Relaxed structures from a DFT study of an ordered monolayer of the phosphonic acid C12H11O3P (R-PO(OH)2 → RPO3H* + H*, R = biphenyl-4-yl, H* on a surface anion) on bare α-Al2O3(0001)

They can include metastable forms, forms that only their symmetry keeps from distorting, and reference structures, such as a clean host or a free molecule. Many lattices were held, and may come from another functional. Learned potentials proposed many of the starting structures, and made any amorphous part.

A slab (16 Al, 12 C, 11 H, 27 O and 1 P atoms), relaxed in rev-vdW-DF2 with the first 10 atoms held:
67
Lattice="2.6948 7.7793 0 -4.4914 1.5559 0 0 0 36" pbc="T T F"
Al -4.49 1.556 1
Al -0.897 4.668 1
O -1.574 0.59 1.137
O -3.192 2.625 1.137
O -0.621 3.009 1.137
O -2.472 5.258 1.137
O 0.401 5.737 1.137
O -1.519 7.677 1.137
Al -3.592 4.149 2.002
Al 0.001 7.261 2.002
Al -1.796 2.076 2.299
Al -2.692 6.742 2.302
O -0.218 1.621 3.293
O -2.193 3.666 3.291
O 0.615 4.05 3.294
O -1.11 6.295 3.303
O 1.4 6.782 3.301
O -0.282 8.713 3.312
Al -0.009 0.004 4.184
Al -0.896 4.667 4.189
Al -3.588 4.147 4.621
Al 0.007 7.274 4.654
O -1.363 0.48 5.53
O -3.375 2.514 5.493
O -0.601 3.224 5.491
O -2.271 5.145 5.462
O 0.225 5.649 5.524
O -1.543 7.888 5.527
Al -1.79 2.115 6.431
Al -2.712 6.677 6.399
Al -4.402 1.538 6.78
Al -0.873 4.685 6.828
O -2.037 3.584 7.623
O -1.336 6.278 7.643
H -0.59 6.92 7.624
O -2.889 1.099 7.658
O -0.385 1.547 7.731
O 0.665 4.255 7.661
O 1.529 6.853 7.892
Al -3.531 4.202 8.28
H 1.962 6.266 8.552
Al -1.623 0.763 8.885
O -3.589 3.854 10.035
O 2.293 7.876 10.107
O -2.376 1.627 10.293
P -3.657 2.412 10.62
C -3.771 2.568 12.397
H 1.443 7.921 12.497
H -1.815 3.474 12.623
C -0.429 0.576 13.068
C -2.726 3.149 13.132
C -0.536 0.732 14.447
C -2.836 3.291 14.511
H 1.231 8.214 14.939
H -1.993 3.706 15.068
C -3.992 2.873 15.198
C 0.364 1.506 16.661
H -2.795 4.769 16.758
H 1.689 7.632 16.947
C -3.435 4.091 17.326
C -0.473 0.675 17.428
C 0.917 2.724 18.7
C -0.621 0.871 18.8
H -3.027 5.088 19.191
C 0.074 1.896 19.444
H 1.413 7.994 19.37
H -0.041 2.049 20.519
